Relaxed point defects in TiGe2O6 (C2/c)

Each is one defect in a periodic cell, named by the atoms that it adds and removes. Nearby atoms may have rearranged, and its site needn't be the most stable one. Unless it was free, the lattice is the bulk crystal's, which may come from another functional.

One O vacancy (Ge16O47Ti8, charge +2), loosely relaxed in r2SCAN:
71
Lattice="-9.9675 0 0.1298 -1.8167 8.89 5.2481 1.8167 8.89 -5.2481" pbc="T T T"
O -4.551 8.719 -4.951
O -7.403 8.088 -4.578
O -6.857 10.611 -4.08
Ge -5.761 7.965 -3.939
Ti -8.553 9.754 -3.906
Ge -1.65 8.162 -3.847
O -2.421 6.556 -3.739
O 0.046 8.349 -3.299
O -2.571 9.388 -2.985
O -5.523 8.34 -2.264
O -0.544 4.236 -2.187
O -0.528 13.041 -2.171
O -8.147 9.509 -1.956
O -3.293 14.036 -1.926
O -3.218 4.978 -1.795
Ti -4.563 12.445 -1.359
O -1.005 6.968 -1.306
Ti 0.445 8.104 -1.334
Ge -6.473 9.509 -1.342
Ge -2.441 9.859 -1.293
O -5.736 11.107 -1.34
Ge -1.635 14.074 -1.285
O -3.383 2.255 -1.167
Ge -7.553 5.294 -1.168
Ge -1.527 5.298 -1.199
O -8.106 6.942 -1.197
O -2.951 11.539 -1.232
Ti -4.514 3.634 -1.089
O -0.79 9.605 -0.662
O -6.375 2.435 -0.627
O -5.781 13.856 -0.583
Ge -7.461 14.397 -0.551
O -5.888 5.058 -0.525
O -3.555 8.851 -0.385
O -8.47 13.013 -0.177
O -8.52 4.284 -0.087
O -6.356 9.042 0.326
O -1.531 13.72 0.422
O -1.401 4.885 0.492
Ge -7.599 3.003 0.678
O -4.071 3.925 0.76
O -9.132 8.353 0.783
O -4.176 12.721 0.817
O -7.105 15.114 1.131
O -4.061 6.585 1.191
Ge -3.465 8.236 1.246
O -1.654 2.157 1.282
Ti -0.478 9.789 1.321
Ge -2.4 3.749 1.384
Ti -5.473 5.484 1.423
Ge -7.467 8.234 1.399
O -1.874 10.964 1.382
Ge -2.474 12.604 1.386
Ge -8.447 12.552 1.528
Ti -5.357 14.052 1.481
O -6.908 6.572 1.579
O -9.002 10.91 1.572
O -6.621 3.761 1.945
O -1.798 8.32 1.892
O -6.802 12.688 2.228
O -4.494 9.205 2.275
O -9.494 13.63 2.426
O -7.246 9.085 2.932
O -10.098 9.438 3.429
O -9.958 6.756 3.73
Ti -1.455 7.95 3.815
O -2.855 6.837 3.862
Ge -4.411 9.559 3.974
Ge -8.457 9.612 4.06
O -2.712 9.463 4.545
O -5.356 8.431 4.923

One Ti vacancy (Ge16O48Ti7, charge -4), loosely relaxed in r2SCAN:
71
Lattice="-9.9675 0 0.1298 -1.8167 8.89 5.2481 1.8167 8.89 -5.2481" pbc="T T T"
O -4.549 9.102 -4.882
Ge -5.689 8.162 -3.91
Ge -1.553 8.171 -3.831
O -6.764 10.591 -3.336
O 0.013 7.987 -3.108
O -2.691 9.113 -2.86
O -0.562 12.741 -2.399
O -0.489 4.547 -2.315
O -5.617 8.516 -2.202
O -3.292 5.101 -1.891
O -3.127 13.991 -1.935
O -8.387 9.493 -1.482
Ge -6.657 9.785 -1.501
Ge -1.418 13.939 -1.427
Ti -4.588 3.601 -1.285
Ti 0.449 8.065 -1.309
O -3.007 11.39 -1.305
Ge -7.413 14.251 -1.261
O -6.055 2.497 -1.179
Ge -1.642 5.352 -1.227
Ge -2.526 9.697 -1.217
Ti -4.473 12.498 -1.208
Ge -7.634 5.061 -1.065
O -5.821 11.329 -1.054
O -8.314 6.666 -1.028
O -1.215 6.998 -0.933
O -5.924 5.103 -0.558
O -0.868 9.571 -0.621
O -5.762 13.999 -0.6
O -3.666 8.895 -0.181
O -8.567 13.439 -0.179
O -8.495 3.867 -0.093
O -6.386 9.136 0.222
O -1.46 4.434 0.262
O -1.338 13.471 0.263
O -4.205 3.889 0.642
O -9.074 16.882 0.618
O -2.304 1.685 0.843
O -4.089 12.788 0.76
O -9.149 8.319 0.908
Ge -2.559 3.373 1.15
O -4.03 6.579 1.235
Ge -7.415 8.263 1.304
Ti -0.454 9.784 1.314
O -9.017 11.006 1.263
Ti -5.434 5.434 1.378
Ge -8.453 12.656 1.384
Ge -2.424 12.65 1.372
Ti -5.437 14.276 1.381
O -6.833 15.403 1.382
O -4.057 15.416 1.38
O -6.834 6.586 1.519
Ge -3.455 8.258 1.45
O -1.871 10.997 1.493
Ge -8.319 3.389 1.606
O -1.723 8.314 1.849
O -6.788 12.782 1.997
O -6.67 3.895 2.114
O -9.412 4.455 2.493
O -4.492 9.128 2.528
O -9.533 13.484 2.493
O -7.206 8.906 2.933
O -10.008 9.573 3.377
O -9.651 7.011 3.699
O -2.546 6.652 3.783
O -5.057 11.322 3.804
Ge -8.351 9.693 3.975
Ti -11.325 8.063 4.066
O -2.492 9.489 4.234
Ge -4.222 9.778 4.248
O -5.257 8.506 4.952

One Ti vacancy (Ge16O48Ti7, charge -3, atomic moments summing to 0.9 μB), loosely relaxed in r2SCAN:
71
Lattice="-9.9675 0 0.1298 -1.8167 8.89 5.2481 1.8167 8.89 -5.2481" pbc="T T T"
O -4.567 9.158 -4.876
O -7.274 8.011 -4.612
Ge -5.674 8.124 -3.964
O -2.193 6.527 -3.773
Ge -1.53 8.182 -3.785
O -6.885 10.646 -3.344
O 0.04 8.099 -2.998
O -2.676 9.148 -2.849
O -0.565 12.698 -2.379
O -0.482 4.483 -2.304
O -5.63 8.529 -2.256
O -3.107 13.985 -1.964
O -3.296 5.08 -1.887
Ge -6.59 9.87 -1.633
O -8.337 9.495 -1.373
Ge -1.4 13.944 -1.437
Ti -4.589 3.594 -1.298
O -2.978 11.417 -1.283
Ge -7.393 14.268 -1.253
O -6.08 2.517 -1.226
Ge -1.652 5.246 -1.223
Ti 0.321 7.918 -1.186
Ge -2.543 9.718 -1.194
Ti -4.439 12.539 -1.228
Ge -7.62 5.032 -1.076
O -5.765 11.346 -1.063
O -8.362 6.612 -0.979
O -1.227 6.907 -0.919
O -5.918 5.101 -0.57
O -0.888 9.519 -0.599
O -5.729 14.013 -0.614
O -3.693 8.889 -0.179
O -8.528 13.388 -0.21
O -8.486 3.82 -0.121
O -6.576 9.208 0.137
O -1.457 4.409 0.302
O -1.331 13.524 0.267
O -4.203 3.882 0.642
O -4.072 12.814 0.745
O -2.289 1.669 0.838
O -9.169 8.312 0.904
Ge -2.574 3.35 1.17
O -4.022 6.578 1.223
Ge -7.445 8.242 1.318
Ti -0.472 9.802 1.335
O -9.025 11.01 1.289
Ge -2.407 12.659 1.344
O -6.8 15.389 1.337
Ti -5.413 5.43 1.354
Ge -8.432 12.653 1.378
Ti -5.4 14.266 1.375
O -6.82 6.595 1.483
Ge -3.46 8.26 1.463
O -1.886 10.997 1.451
Ge -8.328 3.438 1.595
O -1.726 8.324 1.849
O -6.764 12.79 1.983
O -6.671 3.897 2.089
O -9.396 4.535 2.455
O -4.506 9.133 2.532
O -9.507 13.527 2.465
O -7.219 8.882 2.938
O -10.016 9.57 3.376
O -2.548 6.657 3.746
O -9.645 7.027 3.742
O -5.082 11.307 3.802
Ge -8.358 9.714 3.965
Ti -11.323 8.067 4.068
O -2.499 9.478 4.223
Ge -4.225 9.783 4.275
O -5.197 8.463 4.99

One Ge vacancy (Ge15O48Ti8, charge -4), loosely relaxed in r2SCAN:
71
Lattice="-9.9675 0 0.1298 -1.8167 8.89 5.2481 1.8167 8.89 -5.2481" pbc="T T T"
O -4.688 9.092 -4.775
O -7.402 8.098 -4.463
Ge -5.745 8.064 -3.812
Ge -1.662 8.232 -3.782
O 0.075 11.035 -3.808
Ti -8.579 9.7 -3.691
O 0.024 8.251 -3.229
O -7.003 10.344 -3.234
O -2.699 9.228 -2.77
O -0.464 4.578 -2.471
O -0.407 13.408 -2.387
O -5.648 8.327 -2.083
O -3.293 5.157 -2.005
O -3.256 14.146 -1.884
O -8.361 9.253 -1.654
Ge -7.558 13.887 -1.496
O -2.856 2.615 -1.353
Ge -1.632 5.364 -1.432
Ge -6.6 9.694 -1.42
Ti -4.528 12.529 -1.443
Ge -1.588 14.216 -1.381
O -1.293 7.086 -1.323
O -5.631 2.287 -1.152
Ti -4.455 3.638 -1.25
Ge -7.692 4.747 -1.171
O -2.838 11.562 -1.217
Ge -2.495 9.848 -1.136
O -5.631 11.142 -1.13
O -8.502 6.394 -1.023
Ti -9.547 7.857 -1.045
O -8.291 3.246 -0.683
O -5.879 13.894 -0.699
O -5.908 4.947 -0.601
O -0.848 9.557 -0.524
O -8.42 12.833 -0.325
O -3.641 8.984 -0.13
O -1.322 4.796 0.185
O -1.317 13.566 0.23
O -6.546 9.226 0.348
O -3.972 3.922 0.669
O -4.126 12.831 0.688
O -9.187 8.234 0.867
O -3.99 6.511 1.226
Ge -2.458 12.667 1.216
Ti -5.478 14.226 1.219
O -4.133 15.511 1.202
Ge -2.272 3.804 1.26
Ti -5.521 5.282 1.319
O -6.917 15.323 1.297
O -6.818 6.554 1.421
Ge -7.467 8.182 1.394
Ge -3.489 8.161 1.42
Ti -0.49 9.815 1.392
Ge -8.359 12.582 1.391
O -1.867 11.026 1.485
O -8.998 10.931 1.57
O -6.466 3.834 2.011
O -1.8 8.343 1.995
O -6.681 12.699 2.003
O -9.395 4.438 2.18
O -9.269 13.772 2.292
O -4.529 9.094 2.496
O -7.432 8.633 3.086
O -10.055 9.428 3.463
O -10.106 6.652 3.975
O -2.958 7.021 3.994
Ti -11.336 7.944 4.092
Ge -8.413 9.722 4.086
Ge -4.254 9.806 4.083
O -2.598 9.56 4.668
O -5.413 9.021 5.144

One Ge vacancy (Ge15O48Ti8, charge -3, atomic moments summing to 0.8 μB), loosely relaxed in r2SCAN:
71
Lattice="-9.9675 0 0.1298 -1.8167 8.89 5.2481 1.8167 8.89 -5.2481" pbc="T T T"
O -4.625 8.959 -4.801
O -7.386 8.14 -4.459
Ge -5.73 8 -3.818
Ge -1.671 8.222 -3.792
O -0.001 10.997 -3.809
Ti -8.595 9.728 -3.691
O 0.012 8.247 -3.239
O -7.059 10.456 -3.244
O -2.707 9.221 -2.791
O -0.449 4.556 -2.443
O -0.391 13.389 -2.404
O -5.656 8.387 -2.118
O -3.29 5.095 -1.984
O -3.223 14.141 -1.888
O -8.388 9.321 -1.67
Ge -6.621 9.745 -1.462
Ge -1.629 5.333 -1.404
Ti -4.494 12.533 -1.421
Ge -7.497 13.963 -1.432
Ge -1.551 14.227 -1.391
O -2.967 2.528 -1.339
Ti -4.505 3.575 -1.258
O -1.267 7.046 -1.284
O -5.803 2.301 -1.155
Ti 0.408 7.904 -1.209
Ge -2.507 9.826 -1.154
O -2.839 11.542 -1.236
Ge -7.647 4.898 -1.122
O -8.392 6.536 -1.133
O -5.65 11.19 -1.145
O -5.842 13.923 -0.681
O -5.892 4.961 -0.624
O -0.859 9.541 -0.54
O -8.4 12.879 -0.332
O -8.517 3.685 -0.239
O -3.631 8.937 -0.148
O -1.358 4.701 0.191
O -1.302 13.582 0.225
O -6.547 9.27 0.302
O -4.052 3.876 0.673
O -4.1 12.828 0.7
O -9.18 8.212 0.845
O -3.927 6.461 1.247
Ge -2.423 12.679 1.225
Ge -2.363 3.759 1.258
Ti -5.502 5.283 1.344
O -6.775 6.571 1.339
Ge -7.447 8.191 1.321
Ti -5.463 14.2 1.27
O -4.164 15.499 1.258
Ge -3.454 8.125 1.403
Ti -0.473 9.79 1.364
Ge -8.345 12.508 1.373
O -6.978 15.23 1.364
O -8.943 10.849 1.458
O -1.806 11.044 1.486
O -6.511 3.887 2.038
O -1.774 8.345 1.999
O -6.686 12.651 2.004
O -9.383 4.7 2.138
O -9.393 13.501 2.37
O -4.504 9.069 2.457
O -7.348 8.589 3.031
O -10.012 9.46 3.47
O -10.066 6.699 4
O -2.92 7.03 3.995
Ti -11.323 7.989 4.097
Ge -8.338 9.595 4.068
Ge -4.263 9.742 4.059
O -2.598 9.58 4.649
O -5.42 8.93 5.1

One interstitial O atom (Ge16O49Ti8, charge -2), loosely relaxed in r2SCAN:
73
Lattice="-9.9675 0 0.1298 -1.8167 8.89 5.2481 1.8167 8.89 -5.2481" pbc="T T T"
O -4.637 9.096 -5.004
O -7.334 8.294 -4.477
Ge -5.622 8.097 -3.982
Ge -1.652 8.19 -3.834
Ti -8.587 9.865 -3.804
O -0.017 11.034 -3.749
O 0.056 8.342 -3.297
O -2.626 9.183 -2.794
O -5.48 8.613 -2.315
O -0.5 13.415 -2.3
O -3.165 5.062 -1.966
O -8.178 9.561 -1.872
O -3.31 14.055 -1.926
Ge -1.462 5.037 -1.43
O -0.761 6.669 -1.418
Ti 0.459 8.006 -1.373
O -2.963 11.462 -1.435
Ti -4.535 3.623 -1.266
O -7.934 7.031 -1.27
Ge -6.496 9.587 -1.285
Ti -4.502 12.473 -1.256
Ge -1.663 14.291 -1.301
O -3.047 2.528 -1.205
Ge -7.396 5.363 -1.182
O -5.811 11.206 -1.224
O -8.316 15.554 -1.156
Ge -2.482 9.789 -1.114
Ge -7.586 13.939 -1.101
O -5.897 2.439 -1.033
O -0.766 9.467 -0.688
O -5.734 5.141 -0.593
O -5.87 13.886 -0.605
O -3.557 8.589 -0.374
O -8.518 4.392 -0.224
O -8.47 12.763 -0.159
O -1.368 4.644 0.276
O -6.349 9.012 0.361
O -1.61 13.788 0.355
O -4.063 12.733 0.648
O -4.112 3.959 0.762
O -9.165 8.273 0.752
O -2.394 10.5 0.962
O -0.449 11.707 1.241
Ge -2.274 12.331 1.165
O -8.958 2.076 1.288
O -6.967 6.433 1.327
Ti -0.456 9.811 1.308
Ti -5.423 14.175 1.347
O -6.875 15.32 1.34
O -4.086 15.434 1.276
Ge -8.373 3.737 1.398
Ge -2.453 3.788 1.358
Ti -5.421 5.424 1.379
O -4.107 6.659 1.381
Ge -7.491 8.123 1.357
Ge -3.439 8.317 1.359
Ge -8.583 12.322 1.561
O -8.487 10.508 1.841
O -6.719 3.867 2.009
O -1.755 8.288 1.97
O -6.792 12.707 2.099
O -4.536 9.216 2.39
O -9.276 13.726 2.415
O -9.495 4.561 2.463
O -2.357 12.772 2.889
O -7.366 8.452 3.075
O -10.109 9.464 3.419
Ge -8.36 9.725 3.807
O -2.986 7.084 4.015
Ti -1.391 8.01 3.96
Ge -4.322 9.752 4.04
O -2.649 9.608 4.622
O -5.407 8.807 5.029

One interstitial O atom (Ge16O49Ti8, charge -1, atomic moments summing to 0.9 μB), loosely relaxed in r2SCAN:
73
Lattice="-9.9675 0 0.1298 -1.8167 8.89 5.2481 1.8167 8.89 -5.2481" pbc="T T T"
O -4.614 9.047 -4.98
O -7.338 8.28 -4.475
Ge -5.634 8.078 -3.96
Ge -1.642 8.196 -3.866
Ti -8.582 9.856 -3.805
O -0.017 11.021 -3.765
O 0.058 8.336 -3.305
O -2.637 9.166 -2.822
O -5.478 8.595 -2.297
O -0.499 13.382 -2.287
O -3.181 5.086 -1.959
O -8.178 9.546 -1.872
O -3.309 14.05 -1.922
Ge -1.491 5.08 -1.393
O -0.794 6.706 -1.402
Ti 0.457 8.009 -1.385
O -2.973 11.466 -1.438
O -7.954 7 -1.268
Ge -6.497 9.579 -1.28
Ti -4.52 12.468 -1.272
Ge -1.658 14.271 -1.305
O -3.015 2.551 -1.199
Ti -4.517 3.616 -1.24
Ge -7.412 5.335 -1.188
Ge -2.472 9.795 -1.172
O -5.819 11.202 -1.216
O -8.316 15.555 -1.17
Ge -7.582 13.946 -1.125
O -5.872 2.416 -1.041
O -0.776 9.473 -0.687
O -5.749 5.12 -0.595
O -5.874 13.889 -0.61
O -3.571 8.7 -0.329
O -8.521 4.351 -0.237
O -8.48 12.776 -0.175
O -1.384 4.676 0.305
O -6.367 9.012 0.369
O -1.556 13.756 0.355
O -4.099 12.748 0.656
O -4.117 3.946 0.77
O -9.164 8.277 0.754
O -2.32 10.616 0.982
Ge -2.371 12.429 1.206
O -8.943 2.052 1.299
O -6.988 6.399 1.341
Ge -7.493 8.085 1.344
O -0.457 11.621 1.293
Ti -5.424 14.204 1.345
O -4.084 15.444 1.253
Ge -8.378 3.718 1.392
Ge -2.452 3.775 1.365
Ti -5.437 5.392 1.381
O -4.124 6.639 1.356
Ge -3.458 8.273 1.368
Ti -10.42 9.758 1.442
O -6.905 15.297 1.35
Ge -8.461 12.382 1.541
O -8.528 10.58 1.807
O -6.72 3.851 2.008
O -1.771 8.309 1.962
O -6.738 12.701 2.097
O -9.496 4.555 2.448
O -4.487 9.282 2.364
O -9.301 13.681 2.404
O -2.359 12.833 2.92
O -7.34 8.515 3.035
O -10.082 9.44 3.415
Ge -8.353 9.701 3.861
O -2.986 7.068 3.994
Ti -1.393 8.004 3.969
Ge -4.303 9.77 4.034
O -2.634 9.6 4.619
O -5.401 8.818 5.001

One interstitial Ti atom (Ge16O48Ti9, charge +4), loosely relaxed in r2SCAN:
73
Lattice="-9.9675 0 0.1298 -1.8167 8.89 5.2481 1.8167 8.89 -5.2481" pbc="T T T"
O -7.146 8.414 -4.385
Ge -1.47 7.945 -3.885
O -0.163 10.829 -3.853
O -4.68 6.863 -3.835
Ge -5.431 8.454 -3.814
Ti -8.585 9.834 -3.825
O 0.186 8.241 -3.289
O -2.663 8.782 -2.894
O -0.466 4.171 -2.247
O -0.653 12.888 -2.184
O -5.391 8.955 -2.14
O -3.152 5.093 -1.856
O -8.261 9.654 -1.818
O -3.367 13.852 -1.838
Ge -1.683 14.29 -1.573
O -3.206 2.344 -1.281
Ti -4.391 3.7 -1.286
Ge -1.468 5.246 -1.254
O -7.903 7.027 -1.254
Ti -9.391 8.035 -1.26
Ge -2.641 9.454 -1.296
O -3.352 11.062 -1.32
Ge -7.472 5.313 -1.187
O -0.827 6.885 -1.208
Ge -6.596 9.828 -1.209
O -6.194 11.533 -1.214
Ti -4.584 12.397 -1.182
Ge -7.556 14.014 -1.074
O -8.139 15.681 -1.074
O -0.854 9.813 -0.862
O -0.956 15.734 -0.942
O -5.821 5.035 -0.549
O -5.874 13.987 -0.513
Ti -0.363 11.702 -0.438
O -3.349 8.271 -0.204
O -8.636 4.556 -0.128
O -8.618 12.941 -0.071
O -1.447 13.23 0.051
O -6.407 0.768 0.443
O -1.414 4.645 0.397
O -6.472 9.354 0.471
O -4.155 3.844 0.701
O -4.189 12.634 0.732
O -9.141 8.353 0.813
O -9.19 10.985 1.096
O -1.692 11.025 1.092
O -9.079 2.156 1.306
Ge -2.488 3.596 1.282
Ti -5.383 14.357 1.332
O -3.661 15.112 1.324
Ge -8.512 3.806 1.445
Ti -5.55 5.234 1.407
O -6.686 6.622 1.387
Ge -7.415 8.223 1.406
Ge -2.554 12.601 1.358
Ge -3.409 7.941 1.508
Ti -10.475 9.509 1.624
Ge -8.301 12.436 1.743
O -3.801 6.23 1.855
O -6.817 3.908 2.025
O -6.632 12.96 2.008
O -1.745 8.227 2.123
O -4.442 9.065 2.352
O -9.444 13.591 2.424
O -9.6 4.655 2.518
O -7.342 8.667 3.098
O -9.991 9.556 3.395
O -7.871 11.5 3.466
Ge -4.345 9.595 4.03
Ge -8.295 9.844 3.965
Ti -11.3 7.968 4.299
O -2.654 9.507 4.617
O -5.357 8.544 4.988

One interstitial Ge atom (Ge17O48Ti8, charge +4), loosely relaxed in r2SCAN:
73
Lattice="-9.9675 0 0.1298 -1.8167 8.89 5.2481 1.8167 8.89 -5.2481" pbc="T T T"
O -7.095 8.011 -4.214
Ti 1.354 9.849 -3.988
Ge -1.583 8.082 -3.94
O -4.993 6.685 -3.679
Ge -5.308 8.502 -3.711
O 0.066 8.359 -3.353
O -2.859 8.787 -2.93
O -7.252 5.103 -2.765
O -0.502 3.846 -2.201
O -5.412 9.262 -2.165
O -0.463 13.018 -2.176
O -3.066 5.01 -1.933
O -8.324 9.714 -1.915
O -3.22 13.774 -1.836
O -0.678 6.688 -1.458
O -7.836 7.225 -1.389
Ti 0.464 8.073 -1.422
Ti -4.318 3.622 -1.287
Ge -1.365 5.089 -1.314
Ge -2.694 9.424 -1.282
O -3.421 11.039 -1.3
Ge -6.724 9.985 -1.217
Ti -4.531 12.438 -1.241
Ge -7.385 13.665 -1.176
Ge -1.559 13.98 -1.193
O -6.381 11.743 -1.149
O -0.946 15.633 -1.07
Ge -7.293 5.647 -0.883
O -8.188 15.403 -0.857
O -0.982 9.37 -0.749
O -5.654 4.989 -0.575
O -5.765 14.059 -0.547
O -8.466 4.47 -0.275
O -3.575 8.25 -0.327
O -6.363 0.555 0.303
O -8.43 13.325 0.279
O -1.41 4.808 0.407
O -6.526 9.414 0.422
O -1.392 13.346 0.437
O -4.084 3.771 0.729
O -9.133 8.299 0.68
O -4.131 12.644 0.711
O -6.833 6.476 0.974
Ge -8.501 15.07 1.009
O -8.931 2.016 1.186
O -1.815 2.096 1.203
Ge -7.433 8.143 1.244
Ti -0.524 9.651 1.215
O -3.865 15.272 1.22
Ge -8.41 3.697 1.308
O -2.109 10.598 1.289
O -9.293 11.016 1.316
Ti -5.245 14.146 1.335
Ge -2.405 3.748 1.371
Ti -5.363 5.181 1.386
Ge -3.429 7.955 1.378
Ge -2.479 12.31 1.358
O -3.968 6.298 1.584
Ge -8.335 12.337 1.939
O -6.774 3.877 2.032
O -1.736 8.042 1.985
O -6.606 12.813 2.049
O -4.448 9.016 2.314
O -9.522 4.588 2.378
O -7.336 8.532 2.957
O -10.023 9.312 3.31
O -7.9 11.41 3.562
Ti -1.379 7.897 3.831
Ge -8.355 9.673 3.821
O -4.896 11.23 3.895
Ge -4.26 9.579 3.954
O -2.565 9.342 4.564
O -5.402 8.713 4.949

One interstitial Ge atom (Ge17O48Ti8, charge +2), loosely relaxed in r2SCAN:
73
Lattice="-9.9675 0 0.1298 -1.8167 8.89 5.2481 1.8167 8.89 -5.2481" pbc="T T T"
O -7.194 8.358 -4.402
O -4.738 6.836 -3.917
Ge -1.536 8.059 -3.858
Ge -5.487 8.437 -3.833
Ti -8.618 9.81 -3.759
O 0.033 11.091 -3.777
O -7.099 10.839 -3.686
O 0.105 8.373 -3.248
O -2.756 8.827 -2.85
O -0.349 4.428 -2.463
O -0.436 13.393 -2.381
O -5.457 8.837 -2.132
O -3.186 5.136 -1.97
O -3.319 13.772 -1.845
O -8.281 9.523 -1.734
Ge -1.488 5.303 -1.457
Ge -1.693 14.386 -1.527
O -1.058 6.987 -1.394
O -3.09 2.499 -1.264
Ti -4.405 3.734 -1.319
Ge -7.527 5.167 -1.174
O -8.179 6.796 -1.157
Ge -2.684 9.321 -1.18
Ge -6.607 9.741 -1.162
O -3.332 10.971 -1.21
Ti -4.525 12.315 -1.155
Ge -7.482 14.06 -1.16
Ti -9.509 8.023 -1.119
O -6.141 11.434 -1.088
Ge 0.012 11.884 -0.974
O -1.068 15.884 -0.904
O -5.81 13.997 -0.6
O -5.843 5.04 -0.537
O -1.007 9.387 -0.533
O -8.494 4.057 -0.219
O -3.613 8.231 -0.16
O -8.482 13.007 -0.095
O -1.332 13.182 -0.075
O -1.305 4.747 0.197
O -6.441 0.746 0.443
O -6.456 9.153 0.481
O -4.07 3.967 0.668
O -4.1 12.716 0.701
O -9.17 8.252 0.842
Ge -2.378 3.827 1.2
O -9.171 10.935 1.223
Ge -2.414 12.565 1.231
O -3.738 15.247 1.184
Ti -5.378 14.373 1.254
Ti -5.549 5.232 1.44
Ge -7.495 8.13 1.449
Ti -0.59 9.673 1.405
Ge -8.393 3.61 1.469
O -6.834 6.488 1.473
O -1.952 10.885 1.464
Ge -3.46 8.024 1.567
Ge -8.294 12.399 1.699
O -3.97 6.354 1.921
O -6.615 12.915 1.965
O -6.714 3.779 2.052
O -1.784 8.222 2.131
O -9.471 4.604 2.442
O -4.475 9.169 2.413
O -9.383 13.597 2.385
O -7.384 8.631 3.125
O -10.048 9.515 3.444
O -7.809 11.474 3.514
Ge -8.366 9.829 3.954
O -10.016 6.768 4.079
Ge -4.314 9.721 4.065
Ti -11.301 8.02 4.238
O -2.645 9.6 4.686
O -5.412 8.828 5.082

O in place of one Ti atom (Ge16O49Ti7, charge -2), loosely relaxed in r2SCAN:
72
Lattice="-9.9675 0 0.1298 -1.8167 8.89 5.2481 1.8167 8.89 -5.2481" pbc="T T T"
O -4.746 9.283 -4.763
O -7.319 7.955 -4.58
O -7.398 10.863 -3.967
Ge -5.728 8.092 -3.907
Ge -1.479 8.065 -3.806
O -8.713 10.845 -3.302
O 0.141 8.257 -3.192
O -2.642 9.043 -2.901
O -0.548 4.336 -2.283
O -0.531 12.93 -2.317
O -5.634 8.496 -2.211
O -3.265 5.073 -1.958
O -3.206 13.864 -1.931
Ge -1.608 5.411 -1.365
O -3.113 2.398 -1.342
Ti -4.519 3.546 -1.299
O -1.141 7.071 -1.3
O -8.251 9.573 -1.327
O -3.044 11.279 -1.329
Ti -4.52 12.339 -1.255
Ge -1.527 13.994 -1.325
O -5.958 2.428 -1.233
Ge -7.505 5.23 -1.156
Ti -9.453 8.155 -1.236
Ge -2.493 9.601 -1.25
Ge -7.449 14.218 -1.233
O -8.128 6.855 -1.124
Ge -6.537 9.491 -1.088
O -5.848 11.122 -1.121
O -5.832 5.051 -0.566
O -0.834 9.56 -0.631
O -5.795 13.869 -0.637
O -3.64 8.742 -0.251
O -8.527 4.153 -0.216
O -8.568 13.342 -0.19
O -1.497 4.961 0.335
O -1.395 13.424 0.32
O -6.296 8.797 0.502
O -4.126 3.816 0.674
O -4.14 12.668 0.708
O -1.659 2.168 0.867
O -9.175 8.247 0.915
Ge -2.426 3.776 1.209
O -4.097 6.484 1.285
Ti -0.464 9.744 1.34
O -9.06 10.989 1.344
Ti -5.394 14.209 1.315
O -3.909 15.295 1.282
O -6.731 15.41 1.305
Ge -8.434 3.618 1.444
Ti -5.45 5.302 1.394
Ge -3.437 8.135 1.389
Ge -2.487 12.526 1.361
Ge -8.43 12.62 1.396
Ge -7.521 8.003 1.484
O -1.949 10.869 1.456
O -6.977 6.318 1.57
O -1.735 8.214 1.859
O -6.753 3.696 2.034
O -6.746 12.735 1.99
O -4.546 9.015 2.405
O -9.437 13.617 2.426
O -9.499 4.543 2.455
O -7.284 8.661 3.1
O -10.031 9.537 3.386
O -9.705 6.984 3.777
O -2.734 6.737 3.895
Ti -1.395 8.023 3.973
Ge -8.384 9.66 4.022
Ge -4.221 9.652 4.019
O -2.507 9.495 4.213
O -5.268 8.709 5.065

O in place of one Ti atom (Ge16O49Ti7, charge -4), loosely relaxed in r2SCAN:
72
Lattice="-9.9675 0 0.1298 -1.8167 8.89 5.2481 1.8167 8.89 -5.2481" pbc="T T T"
O -4.509 9.062 -4.911
O -0.815 10.127 -4.482
Ge -5.664 8.162 -3.926
Ge -1.484 8.196 -3.906
O 0.163 11.035 -3.882
O -6.584 10.426 -3.332
O 0.074 7.893 -3.16
O -2.677 9.038 -2.883
O -0.509 4.531 -2.227
O -5.597 8.36 -2.189
O -0.509 13.168 -2.248
O -3.292 5.111 -1.867
O -3.208 14.03 -1.901
O -8.301 9.421 -1.505
Ge -6.561 9.686 -1.478
Ge -1.654 5.487 -1.26
Ge -2.463 9.676 -1.272
O -2.942 11.383 -1.344
Ge -1.548 14.244 -1.319
O -5.957 2.448 -1.178
Ti -4.479 3.558 -1.248
Ti -9.475 8.023 -1.241
Ti -4.432 12.446 -1.182
Ge -7.482 14.109 -1.249
Ge -7.64 4.957 -1.026
O -8.347 6.553 -1.024
O -1.268 7.151 -1.025
O -5.735 11.226 -1.018
O -0.792 9.625 -0.679
O -5.805 13.916 -0.606
O -5.929 5.007 -0.505
O -3.623 8.909 -0.227
O -8.563 13.32 -0.087
O -8.488 3.747 -0.05
O -6.334 9.005 0.226
O -1.429 4.809 0.354
O -1.414 13.813 0.372
O -9.042 16.922 0.562
O -4.093 3.857 0.708
O -4.036 12.776 0.764
O -9.151 8.269 0.867
O -4.045 6.545 1.213
Ge -2.427 3.761 1.33
Ge -7.432 8.197 1.291
O -8.829 10.862 1.312
O -6.837 15.38 1.303
Ti -5.468 5.393 1.391
Ge -3.437 8.211 1.378
Ti -10.378 9.786 1.379
O -1.666 11.151 1.419
Ge -2.37 12.755 1.399
Ti -5.427 14.282 1.357
O -4.049 15.415 1.411
O -6.882 6.507 1.508
Ge -8.375 12.543 1.464
Ge -8.269 3.244 1.635
O -1.715 8.378 1.794
O -6.644 3.831 2.127
O -6.717 12.759 2.051
O -4.5 9.127 2.397
O -9.528 13.314 2.548
O -9.437 4.185 2.567
O -7.209 8.791 2.933
O -9.965 9.531 3.354
O -9.857 6.811 3.631
O -2.811 6.985 3.771
O -4.97 11.283 3.815
Ti -11.317 8.143 4.038
Ge -8.308 9.671 3.951
Ge -4.245 9.635 4.119
O -2.484 9.598 4.179
O -5.25 8.302 4.821
